Relaxed structures: Fddd TiSi2(010) on P4/nmm PrOBr(001)

5 cells of TiSi2(010) on 6 of PrOBr(001), with [30-1] along [100]; the film is strained by +1.4% and −2.0% in the plane and +0.4% along its normal. The learned potential PET-MAD placed the film on the substrate, for up to three pairs of terminations. DFT then relaxed up to 6 Å on each side of the interface, with the rest of the substrate held and the rest of the film rigid, and the same atoms of each slab alone.

The interface (36 Br, 36 O, 36 Pr, 60 Si and 30 Ti atoms), relaxed in r2SCAN+rVV10:
198
Lattice="-8.2046 0 0 -4.1023 -12.3069 0 0 0 48" pbc="T T F"
Br -10.255 -12.305 7.011
Br -6.153 -12.305 7.011
Br -10.255 -8.202 7.011
Br -6.153 -8.202 7.011
Br -6.153 -4.1 7.011
Br -2.051 -4.1 7.011
Pr -8.2 -10.257 8.615
Pr -4.098 -10.257 8.615
Pr -8.2 -6.154 8.615
Pr -4.098 -6.154 8.615
Pr -8.2 -2.052 8.615
Pr -4.098 -2.052 8.615
O -12.3 -12.305 9.83
O -8.198 -12.305 9.83
O -10.251 -10.255 9.828
O -6.149 -10.255 9.828
O -8.198 -8.203 9.83
O -4.095 -8.203 9.83
O -10.251 -6.153 9.828
O -6.149 -6.153 9.828
O -8.198 -4.101 9.83
O -4.095 -4.101 9.83
O -6.149 -2.05 9.828
O -2.046 -2.05 9.828
Pr -10.256 -12.305 11.048
Pr -6.154 -12.305 11.048
Pr -10.256 -8.202 11.048
Pr -6.154 -8.202 11.048
Pr -6.154 -4.1 11.048
Pr -2.051 -4.1 11.048
Br -8.205 -10.256 12.557
Br -4.102 -10.256 12.557
Br -8.205 -6.153 12.557
Br -4.102 -6.153 12.557
Br -8.205 -2.051 12.557
Br -4.102 -2.051 12.557
Br -10.256 -8.205 14.569
Br -6.153 -8.205 14.569
Br -6.153 -4.102 14.569
Br -2.051 -4.102 14.569
Br -6.153 0 14.569
Br -2.051 0 14.569
Pr -8.205 -10.256 16.061
Pr -4.102 -10.256 16.061
Pr -8.205 -6.153 16.061
Pr -4.102 -6.153 16.061
Pr -8.205 -2.051 16.061
Pr -4.102 -2.051 16.061
O -10.256 -10.256 17.246
O -6.153 -10.256 17.246
O -8.205 -8.205 17.246
O -4.102 -8.205 17.246
O -6.153 -6.153 17.246
O -2.051 -6.153 17.246
O -8.205 -4.102 17.246
O -4.102 -4.102 17.246
O -6.153 -2.051 17.246
O -2.051 -2.051 17.246
O -4.102 0 17.246
O 0 0 17.246
Pr -10.256 -8.205 18.432
Pr -6.153 -8.205 18.432
Pr -6.153 -4.102 18.432
Pr -2.051 -4.102 18.432
Pr -6.153 0 18.432
Pr -2.051 0 18.432
Br -8.205 -10.256 19.924
Br -4.102 -10.256 19.924
Br -8.205 -6.153 19.924
Br -4.102 -6.153 19.924
Br -8.205 -2.051 19.924
Br -4.102 -2.051 19.924
Br -10.256 -8.205 21.936
Br -6.153 -8.205 21.936
Br -6.153 -4.102 21.936
Br -2.051 -4.102 21.936
Br -6.153 0 21.936
Br -2.051 0 21.936
Pr -8.204 -10.254 23.439
Pr -4.101 -10.261 23.435
Pr -8.215 -6.159 23.41
Pr -4.12 -6.164 23.415
Pr -8.215 -2.044 23.415
Pr -4.123 -2.046 23.414
O -10.254 -10.254 24.639
O -6.141 -10.262 24.64
O -8.21 -8.213 24.634
O -4.104 -8.214 24.606
O -10.255 -6.155 24.613
O -6.187 -6.162 24.58
O -8.235 -4.102 24.628
O -4.117 -4.106 24.551
O -6.19 -2.043 24.583
O -2.051 -2.05 24.613
O -4.106 0.001 24.597
O -4.111 -12.296 24.655
Pr -10.265 -8.192 25.8
Pr -6.153 -8.199 25.812
Pr -6.177 -4.104 25.781
Pr -2.093 -4.104 25.762
Pr -6.151 -0.007 25.82
Pr -2.071 -0.017 25.8
Br -4.215 -2.128 27.148
Br -4.219 -6.081 27.169
Br -8.108 -10.415 27.36
Br -8.159 -6.251 27.423
Br -3.961 -10.032 27.487
Br -8.172 -1.963 27.453
Si -10.274 -11.618 29.785
Si -6.393 -8.946 29.809
Si -2.725 -6.603 29.849
Si -6.449 -4.099 29.794
Si -2.816 -1.588 29.849
Ti -7.255 -11.394 30.289
Ti -3.157 -9.034 30.279
Ti -7.219 -6.506 30.253
Ti -7.212 -1.621 30.271
Ti -3.1 -4.056 30.361
Si -5.04 -7.558 31.117
Si -9.237 -5.187 31.099
Si -5.047 -2.673 31.097
Si -1.066 -0.288 31.082
Si -9.247 -10.049 31.194
Si -9.322 -7.665 31.47
Si -1.107 -2.76 31.483
Si -5.189 -10.193 31.555
Si -5.169 -5.22 31.56
Si -5.147 -0.359 31.637
Ti -11.336 -11.383 32.346
Ti -7.252 -8.902 32.365
Ti -7.244 -3.979 32.384
Ti -3.129 -6.441 32.453
Ti -3.112 -1.524 32.478
Si -7.219 -6.444 33.044
Si -7.218 -11.355 33.069
Si -3.131 -8.927 33.058
Si -3.109 -3.984 33.087
Si -7.22 -1.528 33.059
Si -9.28 -10.148 33.747
Si -5.178 -7.681 33.717
Si -9.26 -5.209 33.724
Si -5.177 -2.765 33.735
Si -1.058 -0.28 33.699
Ti -9.282 -7.677 34.335
Ti -5.175 -10.129 34.36
Ti -5.176 -5.215 34.359
Ti -1.069 -2.743 34.351
Ti -5.174 -0.295 34.364
Si -11.327 -11.366 35.166
Si -7.225 -8.905 35.166
Si -3.123 -6.444 35.166
Si -7.225 -3.982 35.166
Si -3.123 -1.521 35.166
Si -7.225 -11.366 35.745
Si -3.123 -8.904 35.745
Si -7.225 -6.443 35.745
Si -3.123 -3.981 35.745
Si -7.225 -1.52 35.745
Ti -9.277 -10.137 36.508
Ti -5.175 -7.676 36.508
Ti -9.277 -5.214 36.508
Ti -5.175 -2.753 36.508
Ti -1.073 -0.291 36.508
Si -5.174 -10.14 37.139
Si -9.277 -7.679 37.139
Si -5.174 -5.217 37.139
Si -1.072 -2.756 37.139
Si -5.174 -0.294 37.139
Si -11.317 -11.367 37.799
Si -7.214 -8.905 37.799
Si -3.112 -6.444 37.799
Si -7.214 -3.983 37.799
Si -3.112 -1.521 37.799
Ti -7.229 -11.363 38.501
Ti -3.127 -8.902 38.501
Ti -7.229 -6.44 38.501
Ti -3.127 -3.979 38.501
Ti -7.229 -1.518 38.501
Si -9.274 -10.144 39.324
Si -5.172 -7.683 39.324
Si -9.274 -5.221 39.324
Si -5.172 -2.76 39.324
Si -1.069 -0.299 39.324
Si -5.144 -10.061 39.634
Si -9.246 -7.6 39.634
Si -5.144 -5.138 39.634
Si -1.041 -2.677 39.634
Si -5.144 -0.216 39.634
Ti -11.34 -11.4 40.557
Ti -7.238 -8.939 40.557
Ti -3.136 -6.478 40.557
Ti -7.238 -4.016 40.557
Ti -3.136 -1.555 40.557
Si -6.341 -11.434 41.127
Si -10.443 -8.973 41.127
Si -6.341 -6.511 41.127
Si -2.239 -4.05 41.127
Si -6.341 -1.588 41.127

The strained slab of Fddd TiSi2(010) alone (60 Si and 30 Ti atoms), relaxed in r2SCAN+rVV10:
90
Lattice="-8.2046 0 0 -4.1023 -12.3069 0 0 0 25.6" pbc="T T F"
Si -11.051 -11.509 7.137
Si -6.949 -9.048 7.137
Si -2.847 -6.587 7.137
Si -6.949 -4.125 7.137
Si -2.846 -1.664 7.137
Ti -7.303 -11.478 7.674
Ti -3.201 -9.017 7.674
Ti -7.303 -6.555 7.674
Ti -3.201 -4.094 7.674
Ti -7.303 -1.633 7.674
Si -9.312 -10.154 8.424
Si -5.21 -7.693 8.424
Si -9.312 -5.231 8.423
Si -5.21 -2.77 8.424
Si -1.107 -0.309 8.424
Si -5.29 -10.182 8.805
Si -9.392 -7.72 8.804
Si -5.29 -5.259 8.804
Si -1.188 -2.798 8.805
Si -5.29 -0.336 8.805
Ti -11.431 -11.398 9.779
Ti -7.329 -8.936 9.779
Ti -3.227 -6.475 9.779
Ti -7.329 -4.014 9.779
Ti -3.227 -1.552 9.779
Si -7.303 -11.399 10.407
Si -3.2 -8.938 10.407
Si -7.303 -6.476 10.407
Si -3.2 -4.015 10.407
Si -7.303 -1.553 10.407
Si -9.362 -10.171 11.06
Si -5.26 -7.71 11.06
Si -9.362 -5.249 11.06
Si -5.26 -2.787 11.06
Si -1.157 -0.326 11.06
Ti -5.265 -10.166 11.696
Ti -9.368 -7.705 11.696
Ti -5.265 -5.244 11.696
Ti -1.163 -2.782 11.696
Ti -5.265 -0.321 11.696
Si -11.419 -11.398 12.512
Si -7.317 -8.936 12.512
Si -3.215 -6.475 12.512
Si -7.317 -4.013 12.512
Si -3.215 -1.552 12.512
Si -7.317 -11.397 13.092
Si -3.215 -8.935 13.092
Si -7.317 -6.474 13.092
Si -3.215 -4.013 13.092
Si -7.317 -1.551 13.092
Ti -9.369 -10.168 13.854
Ti -5.267 -7.707 13.854
Ti -9.369 -5.245 13.854
Ti -5.267 -2.784 13.854
Ti -1.165 -0.323 13.854
Si -5.266 -10.171 14.486
Si -9.368 -7.71 14.486
Si -5.266 -5.248 14.486
Si -1.164 -2.787 14.486
Si -5.266 -0.326 14.486
Si -11.409 -11.398 15.146
Si -7.306 -8.936 15.146
Si -3.204 -6.475 15.146
Si -7.306 -4.014 15.146
Si -3.204 -1.552 15.146
Ti -7.321 -11.394 15.847
Ti -3.218 -8.933 15.847
Ti -7.321 -6.471 15.847
Ti -3.218 -4.01 15.847
Ti -7.321 -1.549 15.847
Si -9.366 -10.175 16.671
Si -5.264 -7.714 16.671
Si -9.366 -5.253 16.671
Si -5.264 -2.791 16.671
Si -1.161 -0.33 16.671
Si -5.236 -10.092 16.981
Si -9.338 -7.631 16.981
Si -5.236 -5.17 16.981
Si -1.133 -2.708 16.981
Si -5.236 -0.247 16.981
Ti -11.432 -11.431 17.903
Ti -7.33 -8.97 17.903
Ti -3.228 -6.509 17.903
Ti -7.33 -4.047 17.903
Ti -3.228 -1.586 17.903
Si -6.433 -11.465 18.474
Si -10.535 -9.004 18.474
Si -6.433 -6.542 18.474
Si -2.33 -4.081 18.474
Si -6.433 -1.619 18.474
